Relaxed surfaces of TlPb5Cs6Br18 (P-1)

Miller indices refer to the conventional cell with roughly a = 11.5 Å, b = 14.1 Å, c = 16.4 Å, alpha = 71.2°, beta = 87.4°, gamma = 67.5°. A slab's termination, or an adsorbate's site, needn't be the most stable one. Unless it was free, the lattice is the bulk crystal's, which may come from another functional.

A (111) slab (72 Br, 24 Cs, 20 Pb and 4 Tl atoms), relaxed in r2SCAN+rVV10 with the first 68 atoms held:
120
Lattice="14.5212 0 0 -4.9899 17.2153 0 0 0 35.1304" pbc="T T F"
Br 0.852 17.153 12.424
Br -3.008 15.258 12.581
Br 3.452 7.683 12.792
Pb 11.839 1.741 12.878
Pb 2.083 10.349 12.878
Br 0.715 13.014 12.963
Br 7.175 5.439 13.174
Br 3.315 3.544 13.331
Br 11.293 4.66 13.35
Cs 4.044 15.133 13.317
Br 8.718 12.332 13.666
Cs -2.47 10.987 13.919
Br 4.465 11.54 14.156
Pb -0.498 15.361 14.401
Pb 9.404 6.659 14.49
Br -0.324 1.975 14.733
Br 9.978 1.204 15.076
Cs 6.611 2.327 15.095
Br 7.526 8.734 15.48
Br 0.877 9.782 15.634
Cs 9.532 15.665 15.619
Pb 6.879 11.697 15.949
Br 3.292 0.459 15.98
Pb 2.08 3.101 16.026
Br 11.898 7.886 15.967
Br 1.744 15.629 16.129
Br 0.675 5.877 16.199
Cs 4.17 7.762 16.362
Br -1.792 13.528 16.379
Br 6.276 14.466 16.355
Br 8.746 5.09 16.935
Cs 12.039 3.624 17.13
Br 4.481 4.263 17.366
Tl -0.399 8.06 17.565
Tl 4.366 16.667 17.565
Br 9.242 11.856 17.764
Cs 1.684 12.495 18
Br 4.976 11.029 18.195
Br 7.447 1.653 18.775
Br 0.994 2.591 18.752
Cs 9.553 8.357 18.768
Br -1.473 10.242 18.932
Br 11.979 0.491 19.001
Pb -2.879 13.018 19.105
Pb 6.844 4.423 19.181
Br 1.825 8.233 19.164
Br -4.091 15.661 19.151
Cs 4.191 0.455 19.511
Br -1.676 6.338 19.497
Br 6.197 7.386 19.65
Cs 7.111 13.792 20.035
Br 3.744 14.915 20.054
Br -0.474 14.144 20.397
Pb 4.318 9.46 20.64
Pb 14.22 0.758 20.73
Br 9.258 4.579 20.974
Cs 1.672 5.132 21.212
Br 5.005 3.787 21.465
Cs 9.679 0.986 21.813
Br 2.43 11.459 21.78
Br 10.408 12.575 21.799
Br 6.548 10.68 21.956
Br 13.008 3.106 22.167
Pb 11.639 5.771 22.253
Br 10.271 8.436 22.338
Pb 1.884 14.378 22.253
Br 2.21 0.861 22.55
Br 7.881 16.182 22.707
Tl -0.222 4.132 8.123
Br -0.438 16.383 8.584
Br 9.938 15.731 8.971
Cs 6.495 16.429 9.026
Br 12.395 6.111 9.436
Br 6.304 7.047 9.467
Cs 0.239 13.03 9.482
Br 2.226 4.927 9.599
Br 3.272 14.944 9.748
Pb 6.854 0.21 9.76
Br 6.967 12.953 9.846
Br 5.825 3.073 9.861
Pb 11.769 8.948 9.877
Cs 9.088 4.864 10.248
Br -3.173 11.866 10.338
Br 13.5 2.373 10.437
Br 3.1 10.968 10.371
Cs 2.454 1.144 10.741
Br 9.516 1.398 11.1
Pb 4.706 5.426 11.138
Pb 9.284 13.982 11.076
Br -0.523 9.086 11.523
Cs 6.45 9.865 11.651
Br 9.938 8.379 11.907
Cs 0.209 5.555 12.503
Br 7.511 16.053 12.488
Br 6.249 0.046 22.599
Cs -0.995 10.686 22.747
Br 3.733 7.82 23.226
Cs 7.149 6.308 23.376
Br -0.323 7.135 23.411
Pb 4.43 2.157 24.033
Pb 9.089 10.644 24.005
Br 4.192 14.731 24.037
Cs -3.15 14.786 24.534
Br 0.314 13.754 24.566
Br 2.626 4.356 24.733
Br 10.599 5.341 24.876
Cs 4.582 11.186 24.877
Pb 1.783 7.393 25.237
Br 7.773 12.961 25.243
Cs -0.079 2.173 25.284
Br 6.932 3.147 25.371
Pb 6.845 15.689 25.352
Br 10.585 1.2 25.464
Br -3.172 11.125 25.53
Br 7.472 9.009 25.655
Br 1.284 10.058 25.654
Cs 1.979 16.702 26.078
Br 3.546 0.51 26.193
Tl 9.431 3.58 26.942
Br 9.088 16.356 26.878

A (-111) slab (72 Br, 24 Cs, 20 Pb and 4 Tl atoms), relaxed in r2SCAN+rVV10 with the first 60 atoms held:
120
Lattice="17.9239 0 0 -7.8521 18.8425 0 0 0 31.9349" pbc="T T F"
Br 9.596 1.437 12.486
Br 1.299 1.754 12.795
Br 9.619 17.036 12.923
Cs 1.489 16.68 12.995
Pb 7.04 2.958 13.148
Pb 2.983 12.278 13.253
Cs 4.572 7.961 13.443
Br 12.553 3.985 13.624
Br 14.265 7.715 13.559
Br 4.448 4.338 13.799
Br -5.374 14.286 14.137
Cs -4.172 18.09 14.083
Br 8.02 8.893 14.214
Br 8.623 13.008 14.25
Pb 1.507 4.366 14.377
Pb -2.419 13.788 14.377
Br 4.463 14.567 14.503
Br 5.067 18.682 14.539
Br 0.537 13.289 14.617
Cs -0.666 9.485 14.67
Br -1.433 4.395 14.955
Br 8.385 4.748 15.129
Br 6.673 1.018 15.194
Cs 16.366 0.772 15.311
Pb 10.103 15.297 15.5
Pb 13.899 5.775 15.605
Br 3.467 10.539 15.831
Cs 11.597 10.895 15.758
Br 1.716 6.979 15.959
Cs 10.466 1.951 16.263
Br 11.343 7.296 16.267
Br -2.85 11.711 16.512
Br -2.421 15.784 16.521
Br 1.734 17.07 16.512
Pb 8.468 7.3 16.699
Pb 4.562 16.647 16.663
Br 7.588 16.161 16.819
Br -6.496 17.624 16.805
Br 1.989 2.836 16.857
Cs 6.403 12.478 17.038
Br 5.409 7.415 17.29
Cs 5.557 3.612 17.532
Br -2.626 7.57 17.546
Tl 3.015 8.733 17.847
Br 10.655 13.742 17.839
Tl -0.911 18.154 17.847
Br 13.298 3.723 17.854
Br 8.655 9.895 18.147
Cs 0.472 13.854 18.161
Br 0.62 10.051 18.404
Cs -0.374 4.988 18.655
Br 4.04 14.63 18.836
Br 16.365 1.305 18.874
Br 4.673 18.684 18.888
Pb 1.467 0.818 19.03
Pb -2.438 10.166 18.994
Br 4.295 0.395 19.181
Br 8.45 1.681 19.172
Br 8.879 5.755 19.181
Cs -4.437 15.515 19.43
Br -2.925 14.577 8.408
Pb -2.491 17.113 9.686
Br 4.052 7.443 9.792
Pb 1.386 7.986 9.808
Br -1.744 8.89 9.774
Br 12.705 7.023 9.871
Cs -0.542 12.514 10.015
Br 8.796 13.153 10.137
Cs 3.914 3.83 10.36
Br -5.092 17.22 10.485
Tl 17.865 0.065 10.654
Cs -5.657 13.701 10.664
Br 4.167 17.614 10.657
Br 2.547 13.865 10.99
Br 7.121 5.21 11.159
Tl 13.816 9.1 11.202
Br 5.646 0.902 11.304
Cs 15.308 4.952 11.438
Br 0.903 5.862 11.551
Br 15.389 1.481 11.677
Br 1.56 9.85 11.883
Br 11.348 10.214 11.854
Cs 6.606 15.374 11.861
Pb 12.46 1.17 12.031
Br 5.521 11.342 11.954
Br -1.772 15.642 11.995
Pb 8.376 11.17 12.097
Br -2.979 11.5 12.365
Cs 10.176 6.49 12.514
Br 12.59 10.14 19.14
Br 4.217 10.377 19.662
Br 2.374 6.809 19.86
Cs 12.511 6.606 20.198
Pb 10.05 11.386 20.176
Pb 14.015 2.235 20.432
Cs 7.738 16.795 20.417
Br -2.185 12.858 20.536
Br 7.503 12.936 20.518
Br -0.447 16.473 20.662
Cs 6.679 8.055 20.876
Br 1.723 2.965 21.119
Br -6.701 17.702 21.099
Br 5.448 4.548 21.213
Br -2.129 8.578 21.303
Pb 4.556 13.26 21.288
Pb 8.528 3.413 21.37
Br 15.288 4.54 21.395
Br 11.321 3.2 21.697
Br 1.647 13.155 21.689
Cs 2.767 18.314 21.812
Br 9.819 9.282 21.94
Cs 1.187 9.662 21.98
Pb 3.054 5.411 22.26
Pb -1.125 14.558 22.526
Br 14.193 0.441 22.574
Cs 4.188 0.485 22.64
Br 5.011 15.567 22.648
Br -3.595 15.743 22.966
Br 7.732 1.314 23.074
Br 4.028 7.873 23.313

A (10-2) slab (72 Br, 24 Cs, 20 Pb and 4 Tl atoms), relaxed in r2SCAN+rVV10 with the first 42 atoms held:
120
Lattice="14.148 0 0 -0.2604 25.2802 0 0 0 29.53" pbc="T T F"
Tl 0 0 12.583
Pb 7.008 4.162 12.568
Pb 13.962 8.461 12.59
Pb 6.944 12.64 12.583
Pb -0.075 16.819 12.576
Pb 6.88 21.118 12.599
Br 11.643 0.046 13.703
Br 4.24 4.179 13.753
Br 11.094 8.531 13.771
Br 4.197 12.552 13.811
Br 11.501 16.748 13.785
Br 4.132 21.087 13.763
Br 7.318 15.201 13.956
Br 0.266 22.942 14.012
Br 0.44 5.938 14.102
Br 7.428 6.743 14.077
Br 0.438 14.207 14.06
Br 7.356 23.699 14.051
Cs 4.763 0.598 14.349
Cs 4.6 8.98 14.25
Cs 11.763 3.659 14.409
Cs 11.638 12.089 14.376
Cs 11.65 20.35 14.449
Cs 4.693 17.534 14.473
Br 0.975 1.647 14.743
Br 0.904 18.52 14.832
Br 7.914 19.589 14.787
Br 8.093 2.499 14.908
Br 0.843 10.119 14.857
Br 7.944 11.047 14.93
Pb 9.111 8.461 15.833
Pb 9.377 0.008 15.886
Pb 2.17 4.235 15.86
Pb 2.081 12.632 15.869
Tl 9.114 16.875 15.86
Pb 1.999 21.117 15.851
Br 10.395 5.97 16.812
Br 10.284 22.702 16.79
Br 10.314 14.161 16.932
Br 3.176 15.229 16.887
Br 3.236 23.63 16.862
Br 3.365 6.822 16.977
Br 11.006 1.319 8.378
Br 10.622 9.927 8.439
Br 2.955 2.545 8.491
Br 3.467 19.409 8.47
Br 10.175 18.777 8.668
Pb 4.367 0.345 9.35
Tl 4.803 8.476 9.305
Pb 11.664 12.288 9.338
Pb 11.95 3.648 9.428
Pb 4.734 17.157 9.4
Pb 11.59 20.911 9.516
Br 5.862 14.194 10.289
Br 5.968 5.873 10.414
Br 13.09 15.067 10.409
Br 13.136 23.886 10.413
Br 5.649 23.083 10.481
Br 12.937 6.552 10.551
Cs 2.271 5.031 10.916
Cs 9.269 7.706 10.856
Cs 2.179 21.602 10.9
Br 6.153 1.723 11.014
Cs 2.259 13.178 10.95
Cs 9.337 16.217 11.022
Cs 8.925 25.054 11.012
Br 13.43 11.12 11.169
Br 6.447 18.399 11.236
Br 13.326 19.537 11.239
Br 9.823 3.876 11.28
Br 2.485 8.641 11.331
Br 6.422 9.935 11.254
Br 13.728 2.567 11.362
Br 9.763 12.642 11.361
Br 2.852 16.728 11.427
Br 9.824 21.577 11.574
Br 2.419 25.207 11.614
Cs 6.512 13.352 17.298
Cs 6.799 4.825 17.405
Cs 13.738 7.774 17.375
Cs 13.417 16.391 17.362
Cs 6.653 21.628 17.475
Cs 13.69 24.784 17.476
Br 11.091 1.629 17.554
Br 14.034 4.14 17.603
Br 13.793 21.059 17.555
Br 3.851 2.708 17.706
Br 6.612 8.715 17.726
Br 10.886 9.884 17.669
Br 13.96 12.684 17.683
Br 6.621 17.081 17.69
Br 3.585 19.711 17.748
Br 7.091 25.274 17.882
Br 3.663 10.968 18.201
Br 10.577 18.448 18.21
Tl 4.179 8.41 19.067
Pb 11.155 12.602 19.146
Pb 4.003 16.916 19.117
Pb 11.051 21.284 19.232
Pb 4.153 25.13 19.181
Pb 11.42 4.189 19.389
Br 8.536 12.48 20.205
Cs 9.143 7.821 20.26
Br 1.865 8.241 20.322
Cs 8.783 16.101 20.328
Br 1.354 17.153 20.271
Br 1.915 0.125 20.368
Br 8.716 4.152 20.416
Br 5.013 14.669 20.546
Cs 1.531 21.517 20.505
Br 8.63 21.901 20.465
Br 4.816 22.785 20.524
Br 12.501 6.584 20.602
Br 5.462 6.704 20.642
Cs 1.574 13.602 20.605
Br 12.15 14.862 20.605
Br 12.48 23.378 20.612
Cs 9.81 0.218 20.667
Cs 1.601 4.12 20.653
Br 12.623 2.452 21.255
